Relaxed point defects in InGa4Sb5 (R3m)

Each is one defect in a periodic cell, named by the atoms that it adds and removes. Nearby atoms may have rearranged, and its site needn't be the most stable one. Unless it was free, the lattice is the bulk crystal's, which may come from another functional.

Cr in place of one In atom (CrGa28In6Sb35, charge +3, atomic moments summing to 2.2 μB), relaxed in r2SCAN+rVV10:
70
Lattice="-8.7462 -7.5744 0 2.1865 -11.3616 0 0 -2.5248 17.9114" pbc="T T T"
In -4.436 -15.138 0.022
In -2.117 -11.403 0.016
In -6.528 -11.288 0.021
In 0.006 -7.629 0.011
In -4.46 -7.503 0.017
In -2.117 -3.762 0.022
Cr 2.172 -11.378 0.062
Sb -6.564 -18.944 2.755
Sb -4.391 -15.147 2.822
Sb -6.565 -11.357 2.819
Sb -2.189 -11.367 2.815
Sb -4.384 -7.567 2.816
Sb 0 -7.581 2.812
Sb -2.193 -3.791 2.821
Ga -6.563 -16.438 3.665
Ga -4.374 -12.629 3.665
Ga 0.001 -12.638 3.669
Ga -6.564 -8.845 3.664
Ga -2.187 -8.848 3.656
Ga -4.384 -5.052 3.666
Ga -0.005 -5.064 3.661
Sb -6.568 -16.414 6.309
Sb -4.378 -12.619 6.309
Sb 0.002 -12.617 6.31
Sb -6.569 -8.825 6.309
Sb -2.195 -8.832 6.299
Sb -0.001 -5.052 6.306
Sb -4.375 -5.042 6.308
Ga -4.377 -17.667 7.172
Ga -6.561 -13.886 7.174
Ga -2.192 -13.883 7.173
Ga -4.373 -10.097 7.166
Ga -0.014 -10.099 7.18
Ga -2.191 -6.314 7.17
Ga -0.004 -2.533 7.171
Sb -4.364 -17.668 9.812
Sb -6.559 -13.889 9.817
Sb -2.184 -13.88 9.816
Sb -4.367 -10.097 9.813
Sb -0.007 -10.083 9.82
Sb -2.195 -6.323 9.816
Sb 0.008 -2.526 9.81
Ga -6.562 -18.935 10.657
Ga -4.373 -15.147 10.69
Ga -6.551 -11.362 10.679
Ga -2.18 -11.367 10.694
Ga -4.381 -7.582 10.705
Ga -0.005 -7.562 10.702
Ga -2.184 -3.796 10.662
Sb -6.556 -18.921 13.3
Sb -4.365 -15.143 13.331
Sb -6.543 -11.359 13.322
Sb -2.186 -11.353 13.344
Sb -0.006 -7.558 13.348
Sb -2.194 -3.791 13.31
Sb -4.375 -7.579 13.352
Ga 0.016 -12.634 14.141
Ga -6.561 -16.409 14.171
Ga -2.187 -16.415 14.198
Ga -4.366 -12.63 14.208
Ga -6.573 -8.841 14.173
Ga -2.184 -8.839 14.204
Ga 0.008 -5.03 14.166
Sb -2.185 -16.484 16.823
Sb -6.594 -16.355 16.799
Sb 0.173 -12.733 16.798
Sb -4.28 -12.59 16.831
Sb -6.758 -8.884 16.825
Sb -2.176 -8.846 16.829
Sb 0.033 -4.892 16.827

Cr in place of one In atom (CrGa28In6Sb35, charge +1, atomic moments summing to 2.1 μB), relaxed in r2SCAN+rVV10:
70
Lattice="-8.7462 -7.5744 0 2.1865 -11.3616 0 0 -2.5248 17.9114" pbc="T T T"
In -4.455 -15.125 0.024
In -2.147 -11.398 0.009
In -6.552 -11.29 0.008
Cr -8.704 -7.597 0.043
In 0.002 -7.648 0.006
In -2.137 -3.755 0.02
Sb -6.569 -18.938 2.731
Sb -4.391 -15.142 2.827
Sb -6.566 -11.352 2.816
Sb -2.192 -11.36 2.816
Sb -4.383 -7.558 2.808
Sb -0.001 -7.576 2.815
Sb -2.19 -3.78 2.822
Ga -6.558 -16.44 3.664
Ga -4.372 -12.631 3.669
Ga 0.007 -12.631 3.666
Ga -6.558 -8.838 3.658
Ga -2.181 -8.844 3.658
Ga -4.37 -5.051 3.667
Ga 0.006 -5.058 3.664
Sb -6.567 -16.414 6.315
Sb -4.381 -12.612 6.318
Sb 0 -12.612 6.312
Sb -6.572 -8.822 6.312
Sb -2.197 -8.825 6.309
Sb -4.377 -5.033 6.316
Sb -0.005 -5.046 6.314
Ga -4.361 -17.675 7.169
Ga -6.556 -13.897 7.164
Ga -2.181 -13.885 7.167
Ga -4.363 -10.104 7.165
Ga -0.004 -10.103 7.172
Ga -2.184 -6.317 7.169
Ga 0.008 -2.534 7.169
Sb -4.375 -17.671 9.819
Sb -6.563 -13.887 9.819
Sb -2.196 -13.877 9.821
Sb -4.369 -10.093 9.824
Sb -0.014 -10.088 9.822
Sb -2.202 -6.313 9.825
Sb -0.004 -2.524 9.821
Ga -6.556 -18.943 10.657
Ga -4.366 -15.162 10.676
Ga -6.547 -11.373 10.667
Ga -2.168 -11.378 10.695
Ga -4.375 -7.592 10.694
Ga -0.001 -7.574 10.676
Ga -2.184 -3.799 10.66
Sb -6.566 -18.925 13.311
Sb -4.375 -15.143 13.331
Sb -6.546 -11.354 13.325
Sb -4.367 -7.574 13.349
Sb -0.006 -7.563 13.334
Sb -2.202 -3.793 13.32
Sb -2.185 -11.362 13.36
Ga -6.553 -16.417 14.167
Ga -2.189 -16.426 14.193
Ga 0.03 -12.652 14.167
Ga -4.361 -12.638 14.207
Ga -2.169 -8.85 14.198
Ga -6.562 -8.842 14.162
Ga 0.012 -5.042 14.154
Sb -2.21 -16.47 16.832
Sb -6.625 -16.358 16.806
Sb 0.178 -12.764 16.842
Sb -4.318 -12.577 16.844
Sb -6.742 -8.85 16.823
Sb -2.166 -8.827 16.835
Sb 0.001 -4.883 16.828
In -4.442 -10.014 17.908

Cr in place of one In atom (CrGa28In6Sb35, charge -1, atomic moments summing to 3.2 μB), loosely relaxed in r2SCAN+rVV10:
70
Lattice="-8.7462 -7.5744 0 2.1865 -11.3616 0 0 -2.5248 17.9114" pbc="T T T"
Cr 2.163 -11.389 0.117
Sb -6.564 -18.895 2.783
Sb -4.403 -15.144 2.807
Sb -2.185 -11.352 2.788
Sb -6.574 -11.312 2.782
Sb 0.009 -7.569 2.796
Sb -4.379 -7.548 2.785
Sb -2.186 -3.743 2.794
Ga -4.378 -12.614 3.622
Ga -2.18 -8.833 3.634
Ga -4.364 -5.036 3.642
Ga 0.008 -5.042 3.632
Ga -6.559 -16.431 3.712
Ga 0.038 -12.592 3.679
Ga -6.58 -8.796 3.667
Sb -4.383 -12.605 6.286
Sb -0.018 -12.611 6.326
Sb -6.557 -8.824 6.321
Sb -2.192 -8.823 6.294
Sb -4.376 -5.025 6.303
Sb -0.006 -5.035 6.295
Sb -6.564 -16.389 6.351
Ga -4.356 -17.672 7.178
Ga -6.551 -13.873 7.173
Ga -2.195 -13.879 7.176
Ga -4.358 -10.099 7.167
Ga 0 -10.099 7.176
Ga -2.181 -6.312 7.159
Ga 0.003 -2.524 7.167
Sb -4.375 -17.668 9.834
Sb -6.559 -13.877 9.82
Sb -2.207 -13.878 9.828
Sb -4.367 -10.092 9.818
Sb -0.008 -10.098 9.826
Sb -2.197 -6.315 9.813
Sb -0.011 -2.525 9.82
Ga -6.552 -18.949 10.696
Ga -4.369 -15.159 10.71
Ga -6.545 -11.364 10.669
Ga -2.179 -11.368 10.709
Ga -4.367 -7.588 10.705
Ga 0.008 -7.582 10.671
Ga -2.194 -3.803 10.673
Sb -6.569 -18.954 13.347
Sb -6.56 -11.363 13.307
Sb 0.004 -7.589 13.317
Sb -2.203 -3.8 13.319
Sb -4.38 -15.154 13.359
Sb -2.195 -11.363 13.356
Sb -4.376 -7.587 13.358
Ga 0.011 -5.077 14.15
Ga -6.553 -16.442 14.207
Ga -2.181 -16.439 14.216
Ga -0.011 -12.655 14.214
Ga -4.375 -12.636 14.214
Ga -6.548 -8.868 14.223
Ga -2.165 -8.849 14.21
Sb -6.585 -16.401 16.845
Sb 0.099 -12.803 16.831
Sb -4.365 -12.554 16.848
Sb -6.712 -9.008 16.847
Sb -2.083 -8.77 16.846
Sb 0.044 -4.832 16.762
Sb -2.246 -16.485 16.856
In -4.443 -17.806 17.895
In -2.201 -13.906 17.87
In -6.599 -13.826 17.863
In 0.017 -10.246 17.881
In -4.346 -9.97 17.865
In -2.087 -6.19 17.878

Cr in place of one In atom (CrGa28In6Sb35, atomic moments summing to 2.7 μB), relaxed in r2SCAN+rVV10:
70
Lattice="-8.7462 -7.5744 0 2.1865 -11.3616 0 0 -2.5248 17.9114" pbc="T T T"
In -4.469 -15.189 0.003
Cr -8.688 -7.653 0.109
Sb -6.591 -18.896 2.786
Sb -4.407 -15.145 2.818
Sb -2.187 -11.359 2.813
Sb -6.577 -11.324 2.802
Sb -4.396 -7.552 2.802
Sb 0.001 -7.567 2.811
Sb -2.19 -3.753 2.813
Ga -4.381 -12.621 3.646
Ga -2.185 -8.837 3.643
Ga -6.566 -16.426 3.718
Ga 0.021 -12.609 3.701
Ga -6.588 -8.81 3.674
Ga -4.371 -5.039 3.653
Ga 0.003 -5.046 3.652
Sb -4.386 -12.607 6.303
Sb -0.014 -12.612 6.339
Sb -6.567 -8.821 6.327
Sb -2.2 -8.821 6.297
Sb -4.378 -5.025 6.308
Sb -0.006 -5.04 6.308
Sb -6.569 -16.392 6.353
Ga -4.359 -17.669 7.174
Ga -6.554 -13.878 7.178
Ga -2.193 -13.88 7.173
Ga -4.362 -10.1 7.166
Ga -0.008 -10.097 7.17
Ga -2.184 -6.313 7.159
Ga 0.005 -2.529 7.172
Sb -4.371 -17.666 9.826
Sb -6.562 -13.88 9.826
Sb -2.203 -13.876 9.825
Sb -4.361 -10.097 9.823
Sb -0.014 -10.093 9.817
Sb -2.198 -6.312 9.811
Sb -0.006 -2.525 9.824
Ga -6.556 -18.94 10.658
Ga -4.366 -15.158 10.695
Ga -6.54 -11.366 10.664
Ga -2.167 -11.375 10.713
Ga -4.366 -7.589 10.686
Ga 0.001 -7.582 10.665
Ga -2.193 -3.8 10.66
Sb -6.564 -18.934 13.307
Sb -4.373 -15.146 13.347
Sb -6.548 -11.363 13.308
Sb -4.366 -7.58 13.342
Sb -0.003 -7.59 13.314
Sb -2.198 -3.802 13.307
Sb -2.167 -11.373 13.374
Ga 0.015 -5.076 14.122
Ga -6.551 -16.428 14.178
Ga -2.181 -16.433 14.203
Ga 0.042 -12.668 14.205
Ga -4.359 -12.633 14.212
Ga -2.169 -8.854 14.207
Ga -6.554 -8.849 14.154
Sb 0.015 -4.869 16.743
Sb -2.224 -16.489 16.845
Sb -6.626 -16.359 16.818
Sb 0.209 -12.793 16.847
Sb -6.773 -8.903 16.782
Sb -2.163 -8.819 16.849
Sb -4.303 -12.575 16.853
In -2.124 -13.927 17.907
In -6.567 -13.797 17.894
In 0.001 -10.208 17.902
In -4.457 -9.999 17.892
In -2.099 -6.248 17.906

Ni in place of one In atom (Ga28In6NiSb35, charge -1), relaxed in r2SCAN+rVV10:
70
Lattice="-8.7462 -7.5744 0 2.1865 -11.3616 0 0 -2.5248 17.9114" pbc="T T T"
In -4.472 -15.292 0.004
Ni 2.15 -11.334 0.032
Sb -6.552 -18.904 2.5
Sb -4.397 -15.159 2.816
Sb -2.181 -11.364 2.789
Sb -6.558 -11.322 2.789
Sb -4.37 -7.56 2.783
Sb 0.017 -7.583 2.803
Sb -2.174 -3.743 2.799
Ga -6.553 -16.51 3.647
Ga -4.37 -12.626 3.64
Ga 0.097 -12.559 3.612
Ga -6.626 -8.77 3.604
Ga -2.175 -8.845 3.642
Ga -4.351 -5.048 3.644
Ga 0.017 -5.05 3.63
Sb -6.564 -16.418 6.304
Sb -4.378 -12.617 6.299
Sb 0.008 -12.596 6.283
Sb -6.571 -8.82 6.278
Sb -2.188 -8.832 6.303
Sb -4.374 -5.033 6.307
Sb -0.004 -5.04 6.295
Ga -4.362 -17.683 7.176
Ga -6.553 -13.899 7.155
Ga -2.166 -13.878 7.159
Ga -4.371 -10.098 7.156
Ga 0.009 -10.102 7.194
Ga -2.179 -6.32 7.165
Ga 0.005 -2.521 7.163
Sb -4.379 -17.673 9.835
Sb -6.562 -13.885 9.81
Sb -2.19 -13.875 9.819
Sb -4.373 -10.09 9.816
Sb -2.201 -6.316 9.825
Sb -0.015 -2.521 9.818
Sb -0.003 -10.084 9.85
Ga -6.554 -18.951 10.716
Ga -4.363 -15.156 10.691
Ga -6.551 -11.368 10.657
Ga -2.177 -11.366 10.708
Ga -4.376 -7.591 10.716
Ga 0.008 -7.562 10.706
Ga -2.189 -3.805 10.69
Sb -4.383 -15.144 13.347
Sb -6.577 -11.355 13.301
Sb -2.204 -3.793 13.34
Sb -6.577 -18.966 13.371
Sb -2.187 -11.362 13.363
Sb -4.403 -7.596 13.376
Sb 0.002 -7.546 13.36
Ga -6.558 -16.439 14.197
Ga -2.19 -16.439 14.209
Ga -4.387 -12.619 14.197
Ga -2.172 -8.838 14.193
Ga 0.011 -5.028 14.245
Ga -0.016 -12.661 14.285
Ga -6.57 -8.889 14.289
Sb -6.612 -16.408 16.84
Sb -4.35 -12.549 16.835
Sb -2.083 -8.759 16.832
Sb -2.256 -16.499 16.852
Sb 0.198 -12.877 16.912
Sb -6.818 -9.097 16.931
Sb 0.072 -4.669 16.876
In -2.19 -13.894 17.875
In -6.592 -13.806 17.875
In -0.008 -10.267 17.897
In -4.364 -9.949 17.865
In -2.074 -6.159 17.889

Ni in place of one In atom (Ga28In6NiSb35, charge +1), relaxed in r2SCAN+rVV10:
70
Lattice="-8.7462 -7.5744 0 2.1865 -11.3616 0 0 -2.5248 17.9114" pbc="T T T"
In -4.48 -15.176 0.017
In -2.117 -11.422 0.009
In -6.551 -11.241 -0.001
In 0.005 -7.711 0.005
In -2.091 -3.73 0.004
Ni -8.702 -7.624 0.069
Sb -6.59 -18.902 2.552
Sb -4.414 -15.148 2.817
Sb -2.183 -11.37 2.814
Sb -6.584 -11.321 2.805
Sb -4.41 -7.551 2.802
Sb -0.003 -7.584 2.812
Sb -2.187 -3.758 2.81
Ga -6.629 -8.79 3.638
Ga -2.198 -8.846 3.643
Ga -6.568 -16.489 3.659
Ga -4.391 -12.623 3.652
Ga 0.066 -12.592 3.65
Ga -0.004 -5.055 3.65
Ga -4.376 -5.038 3.653
Sb -6.568 -16.415 6.305
Sb -4.389 -12.607 6.306
Sb -0.002 -12.599 6.302
Sb -6.587 -8.815 6.299
Sb -2.203 -8.823 6.301
Sb -4.38 -5.025 6.306
Sb -0.008 -5.043 6.305
Ga -4.376 -10.097 7.149
Ga -4.363 -17.673 7.165
Ga -6.56 -13.899 7.151
Ga -2.181 -13.875 7.151
Ga -0.002 -10.096 7.166
Ga -2.188 -6.316 7.158
Ga -0.001 -2.529 7.161
Sb -4.37 -17.671 9.818
Sb -6.555 -13.88 9.808
Sb -2.189 -13.876 9.807
Sb -4.36 -10.096 9.821
Sb -0.003 -10.075 9.823
Sb -2.201 -6.313 9.814
Sb -0.005 -2.526 9.814
Ga -6.539 -11.369 10.649
Ga -6.551 -18.944 10.652
Ga -4.357 -15.159 10.668
Ga -2.149 -11.38 10.687
Ga -4.372 -7.594 10.688
Ga 0.007 -7.558 10.675
Ga -2.188 -3.803 10.651
Sb -6.555 -18.936 13.302
Sb -4.366 -15.146 13.323
Sb -6.551 -11.358 13.3
Sb 0.006 -7.552 13.334
Sb -2.188 -3.806 13.297
Sb -2.141 -11.383 13.363
Sb -4.383 -7.602 13.353
Ga -6.548 -16.423 14.153
Ga -2.178 -16.44 14.166
Ga 0.071 -12.687 14.218
Ga -4.355 -12.629 14.167
Ga -6.576 -8.869 14.207
Ga -2.16 -8.855 14.173
Ga 0.02 -5.036 14.188
Sb -2.209 -16.515 16.809
Sb -6.645 -16.353 16.795
Sb -4.277 -12.571 16.811
Sb -6.902 -8.953 16.839
Sb -2.164 -8.841 16.816
Sb 0.008 -4.72 16.818
Sb 0.322 -12.877 16.873
In -4.49 -9.994 17.905

Ni in place of one In atom (Ga28In6NiSb35, charge -3, atomic moments summing to 1.3 μB), relaxed in r2SCAN+rVV10:
70
Lattice="-8.7462 -7.5744 0 2.1865 -11.3616 0 0 -2.5248 17.9114" pbc="T T T"
Ni 2.155 -11.336 0.041
Sb -6.557 -18.927 2.489
Sb -4.395 -15.153 2.791
Sb -2.179 -11.37 2.775
Sb -6.561 -11.335 2.778
Sb -4.382 -7.573 2.771
Sb 0.011 -7.577 2.782
Sb -2.189 -3.763 2.782
Ga -6.553 -16.51 3.602
Ga -4.367 -12.624 3.633
Ga 0.097 -12.57 3.597
Ga -6.631 -8.781 3.597
Ga -2.175 -8.842 3.62
Ga -4.363 -5.051 3.631
Ga 0.01 -5.046 3.622
Sb -6.563 -16.418 6.272
Sb -4.374 -12.622 6.293
Sb 0.008 -12.608 6.27
Sb -6.57 -8.826 6.271
Sb -2.187 -8.837 6.285
Sb -4.376 -5.045 6.293
Sb -0.001 -5.046 6.286
Ga -4.369 -17.677 7.17
Ga -6.55 -13.898 7.157
Ga -2.164 -13.883 7.16
Ga -4.37 -10.096 7.157
Ga 0.014 -10.1 7.178
Ga -2.176 -6.318 7.164
Ga 0.007 -2.521 7.164
Sb -4.384 -17.671 9.831
Sb -6.565 -13.881 9.817
Sb -2.19 -13.882 9.823
Sb -4.381 -10.096 9.82
Sb -0.006 -10.087 9.839
Sb -2.2 -6.312 9.826
Sb -0.01 -2.524 9.82
Ga -6.557 -18.944 10.723
Ga -4.367 -15.148 10.711
Ga -6.556 -11.362 10.707
Ga -2.181 -11.363 10.714
Ga -4.377 -7.583 10.719
Ga 0.007 -7.56 10.716
Ga -2.182 -3.794 10.714
Sb -6.57 -18.969 13.37
Sb -4.38 -15.148 13.359
Sb -2.188 -11.374 13.362
Sb -6.591 -11.35 13.351
Sb -4.401 -7.585 13.369
Sb 0.004 -7.556 13.364
Sb -2.183 -3.789 13.359
Ga -6.556 -16.44 14.209
Ga -2.172 -16.42 14.219
Ga -4.392 -12.612 14.214
Ga -2.177 -8.838 14.182
Ga -0.007 -12.642 14.309
Ga -6.559 -8.855 14.331
Ga 0.008 -5.047 14.311
Sb -6.585 -16.406 16.847
Sb -4.369 -12.571 16.849
Sb -2.129 -8.799 16.82
Sb -2.217 -16.46 16.857
Sb 0.219 -12.824 16.933
Sb 0.033 -4.704 16.934
Sb -6.829 -9.031 16.959
In -4.411 -17.791 17.879
In -2.154 -13.863 17.856
In -6.621 -13.828 17.857
In -0.005 -10.235 17.866
In -4.405 -9.974 17.85
In -2.069 -6.226 17.865

Ni in place of one In atom (Ga28In6NiSb35, charge -2, atomic moments summing to 0.8 μB), relaxed in r2SCAN+rVV10:
70
Lattice="-8.7462 -7.5744 0 2.1865 -11.3616 0 0 -2.5248 17.9114" pbc="T T T"
Ni 2.153 -11.326 0.042
Sb -6.557 -18.921 2.493
Sb -4.393 -15.152 2.794
Sb -2.178 -11.367 2.773
Sb -6.556 -11.329 2.774
Sb -4.378 -7.564 2.77
Sb 0.016 -7.576 2.783
Sb -2.186 -3.758 2.784
Ga -6.549 -16.514 3.615
Ga -4.365 -12.628 3.629
Ga 0.098 -12.576 3.597
Ga -6.626 -8.783 3.594
Ga -2.173 -8.846 3.618
Ga -4.359 -5.053 3.636
Ga 0.017 -5.05 3.617
Sb -6.565 -16.414 6.284
Sb -4.376 -12.615 6.294
Sb 0.006 -12.604 6.274
Sb -6.569 -8.822 6.274
Sb -2.187 -8.83 6.289
Sb -4.377 -5.04 6.302
Sb -0.001 -5.04 6.287
Ga -4.368 -17.683 7.174
Ga -6.551 -13.898 7.158
Ga -2.167 -13.883 7.161
Ga -4.369 -10.097 7.159
Ga 0.011 -10.104 7.182
Ga -2.175 -6.318 7.164
Ga 0.007 -2.524 7.163
Sb -4.382 -17.671 9.833
Sb -6.562 -13.881 9.817
Sb -2.19 -13.881 9.823
Sb -4.378 -10.095 9.821
Sb -0.004 -10.086 9.843
Sb -2.198 -6.313 9.825
Sb -0.011 -2.523 9.82
Ga -6.555 -18.951 10.721
Ga -4.365 -15.155 10.71
Ga -6.555 -11.368 10.699
Ga -2.178 -11.37 10.715
Ga -4.375 -7.589 10.717
Ga 0.009 -7.566 10.716
Ga -2.184 -3.802 10.711
Sb -6.59 -11.346 13.345
Sb -6.571 -18.965 13.371
Sb -4.382 -15.144 13.361
Sb -2.19 -11.371 13.366
Sb -4.394 -7.585 13.369
Sb 0.007 -7.549 13.367
Sb -2.188 -3.787 13.359
Ga -6.556 -16.445 14.212
Ga -2.176 -16.429 14.217
Ga -4.394 -12.617 14.216
Ga -2.17 -8.843 14.186
Ga -0.007 -12.649 14.306
Ga -6.557 -8.86 14.319
Ga 0.007 -5.045 14.31
Sb -6.587 -16.401 16.849
Sb -2.122 -8.791 16.822
Sb -2.226 -16.466 16.856
Sb 0.207 -12.828 16.931
Sb -4.371 -12.564 16.851
Sb -6.83 -9.032 16.947
Sb 0.026 -4.693 16.934
In -2.165 -13.876 17.849
In -6.627 -13.822 17.849
In -4.401 -9.966 17.843
In -4.421 -17.8 17.878
In -0.003 -10.242 17.863
In -2.072 -6.22 17.862

Ni in place of one In atom (Ga28In6NiSb35, atomic moments summing to 0.8 μB), relaxed in r2SCAN+rVV10:
70
Lattice="-8.7462 -7.5744 0 2.1865 -11.3616 0 0 -2.5248 17.9114" pbc="T T T"
In -4.478 -15.232 0.012
Ni -8.722 -7.624 0.081
Sb -6.577 -18.902 2.576
Sb -4.403 -15.148 2.819
Sb -2.184 -11.36 2.809
Sb -6.571 -11.319 2.801
Sb -4.387 -7.55 2.798
Sb 0.005 -7.571 2.806
Sb -2.181 -3.746 2.809
Ga -6.618 -8.78 3.632
Ga -2.182 -8.837 3.647
Ga -6.563 -16.48 3.657
Ga -4.382 -12.619 3.651
Ga 0.067 -12.577 3.651
Ga -4.365 -5.037 3.654
Ga 0.005 -5.044 3.65
Sb -6.568 -16.41 6.307
Sb -4.384 -12.609 6.305
Sb 0.001 -12.596 6.306
Sb -6.578 -8.813 6.295
Sb -2.196 -8.823 6.303
Sb -4.377 -5.025 6.31
Sb -0.005 -5.038 6.307
Ga -4.365 -17.671 7.171
Ga -6.556 -13.894 7.158
Ga -2.178 -13.874 7.16
Ga -4.372 -10.094 7.156
Ga 0.002 -10.093 7.179
Ga -2.184 -6.314 7.165
Ga 0.002 -2.521 7.165
Sb -4.377 -17.671 9.827
Sb -6.563 -13.884 9.813
Sb -2.192 -13.874 9.817
Sb -4.367 -10.094 9.82
Sb -0.008 -10.081 9.833
Sb -2.206 -6.316 9.823
Sb -0.009 -2.524 9.818
Ga -6.558 -18.947 10.677
Ga -4.364 -15.157 10.682
Ga -6.545 -11.37 10.655
Ga -2.165 -11.373 10.708
Ga -4.38 -7.594 10.707
Ga 0.003 -7.564 10.69
Ga -2.189 -3.803 10.669
Sb -6.573 -18.95 13.331
Sb -4.375 -15.147 13.339
Sb -6.56 -11.363 13.302
Sb -0.002 -7.553 13.347
Sb -2.199 -3.796 13.321
Sb -2.158 -11.377 13.373
Sb -4.396 -7.598 13.368
Ga -6.556 -16.431 14.175
Ga -2.184 -16.439 14.197
Ga -4.365 -12.628 14.193
Ga -6.582 -8.879 14.234
Ga -2.172 -8.849 14.189
Ga 0.013 -5.034 14.205
Ga 0.033 -12.676 14.274
Sb -2.232 -16.505 16.84
Sb -6.628 -16.384 16.818
Sb -4.294 -12.572 16.833
Sb -2.144 -8.802 16.833
Sb 0.058 -4.731 16.836
Sb 0.278 -12.866 16.913
Sb -6.857 -9.021 16.873
In -2.129 -13.918 17.908
In -6.558 -13.79 17.897
In -0.013 -10.24 17.905
In -4.444 -9.983 17.891
In -2.082 -6.207 17.908

Li in place of one In atom (Ga28In6LiSb35, charge -2), relaxed in r2SCAN+rVV10:
70
Lattice="-8.7462 -7.5744 0 2.1865 -11.3616 0 0 -2.5248 17.9114" pbc="T T T"
Li -6.56 -18.918 0.16
Sb -6.571 -18.931 2.746
Sb -4.402 -15.156 2.774
Sb -2.176 -11.361 2.773
Sb -6.572 -11.333 2.769
Sb -4.398 -7.569 2.767
Sb 0.009 -7.579 2.767
Sb -2.193 -3.763 2.768
Ga -4.37 -12.631 3.611
Ga -2.181 -8.84 3.62
Ga -4.368 -5.053 3.624
Ga 0.004 -5.058 3.62
Ga -6.557 -16.472 3.672
Ga 0.05 -12.611 3.671
Ga -6.602 -8.816 3.663
Sb -6.564 -16.388 6.324
Sb -4.381 -12.612 6.286
Sb -0.018 -12.623 6.324
Sb -6.556 -8.835 6.318
Sb -2.19 -8.826 6.289
Sb -4.38 -5.037 6.293
Sb -0.006 -5.04 6.29
Ga -4.364 -17.678 7.173
Ga -6.553 -13.878 7.178
Ga -2.193 -13.892 7.182
Ga -4.356 -10.105 7.176
Ga 0.006 -10.103 7.172
Ga -2.18 -6.314 7.161
Ga 0.006 -2.531 7.175
Sb -4.373 -17.67 9.83
Sb -6.561 -13.877 9.831
Sb -2.2 -13.885 9.835
Sb -4.373 -10.099 9.83
Sb -0.008 -10.093 9.826
Sb -2.188 -6.311 9.817
Sb -0.007 -2.528 9.829
Ga -6.553 -18.946 10.696
Ga -4.368 -15.161 10.715
Ga -6.55 -11.37 10.712
Ga -2.178 -11.372 10.714
Ga -4.359 -7.584 10.702
Ga 0.01 -7.582 10.7
Ga -2.185 -3.803 10.7
Sb -6.559 -18.953 13.339
Sb -6.578 -11.351 13.35
Sb -4.374 -7.57 13.349
Sb 0.004 -7.574 13.346
Sb -2.183 -3.783 13.341
Sb -4.38 -15.145 13.36
Sb -2.19 -11.367 13.359
Ga -6.551 -16.443 14.208
Ga -2.168 -16.417 14.216
Ga -4.381 -12.624 14.225
Ga -2.172 -8.847 14.205
Ga 0.001 -12.633 14.253
Ga -6.534 -8.839 14.26
Ga 0.005 -5.077 14.256
Sb -6.568 -16.397 16.842
Sb -2.171 -8.819 16.84
Sb 0.002 -4.751 16.846
Sb -2.19 -16.418 16.853
Sb 0.211 -12.774 16.853
Sb -4.385 -12.591 16.862
Sb -6.804 -8.952 16.854
In -4.367 -17.774 17.839
In -6.665 -13.836 17.832
In -2.119 -13.831 17.836
In -0.001 -10.223 17.827
In -4.461 -9.998 17.83
In -2.06 -6.253 17.831

Li in place of one In atom (Ga28In6LiSb35), relaxed in r2SCAN+rVV10:
70
Lattice="-8.7462 -7.5744 0 2.1865 -11.3616 0 0 -2.5248 17.9114" pbc="T T T"
Li 2.142 -11.359 0.224
Sb -6.559 -18.922 2.777
Sb -4.401 -15.158 2.803
Sb -2.163 -11.358 2.786
Sb -6.563 -11.319 2.793
Sb -4.385 -7.558 2.781
Sb 0.018 -7.584 2.787
Sb -2.178 -3.742 2.798
Ga -4.365 -12.619 3.62
Ga -2.179 -8.835 3.63
Ga 0.008 -5.052 3.627
Ga -4.362 -5.042 3.635
Ga -6.557 -16.47 3.705
Ga 0.056 -12.588 3.701
Ga -6.591 -8.795 3.687
Sb -6.562 -16.385 6.338
Sb -4.375 -12.607 6.284
Sb -0.018 -12.612 6.337
Sb -6.547 -8.828 6.328
Sb -2.187 -8.82 6.286
Sb -4.373 -5.028 6.293
Sb -0.002 -5.036 6.288
Ga -2.179 -6.311 7.149
Ga -4.358 -17.67 7.164
Ga -6.55 -13.872 7.162
Ga -2.194 -13.886 7.174
Ga -4.349 -10.099 7.161
Ga 0.003 -10.091 7.168
Ga 0.006 -2.524 7.158
Sb -4.371 -17.67 9.816
Sb -6.563 -13.882 9.81
Sb -2.206 -13.885 9.822
Sb -4.366 -10.1 9.809
Sb -0.01 -10.09 9.817
Sb -2.195 -6.314 9.803
Sb -0.009 -2.529 9.807
Ga -6.548 -11.371 10.645
Ga -6.556 -18.945 10.655
Ga -4.375 -15.162 10.685
Ga -2.179 -11.372 10.682
Ga -4.367 -7.592 10.677
Ga 0.004 -7.577 10.67
Ga -2.192 -3.805 10.656
Sb -6.574 -18.958 13.301
Sb -4.387 -15.152 13.335
Sb -6.567 -11.363 13.281
Sb -2.2 -11.362 13.329
Sb -4.384 -7.58 13.331
Sb -0.002 -7.575 13.321
Sb -2.202 -3.793 13.299
Ga -6.563 -16.445 14.18
Ga -2.188 -16.428 14.189
Ga -4.386 -12.631 14.191
Ga -0.023 -12.64 14.195
Ga -6.562 -8.862 14.193
Ga -2.184 -8.843 14.186
Ga 0.004 -5.054 14.165
Sb -2.224 -16.459 16.827
Sb -6.598 -16.432 16.816
Sb 0.242 -12.822 16.786
Sb -4.323 -12.592 16.828
Sb -6.803 -9.036 16.797
Sb -2.144 -8.796 16.824
Sb 0.075 -4.811 16.774
In -4.433 -17.795 17.897
In -6.582 -13.827 17.887
In -2.099 -13.838 17.872
In -0.035 -10.255 17.876
In -4.446 -9.98 17.866
In -2.092 -6.19 17.891
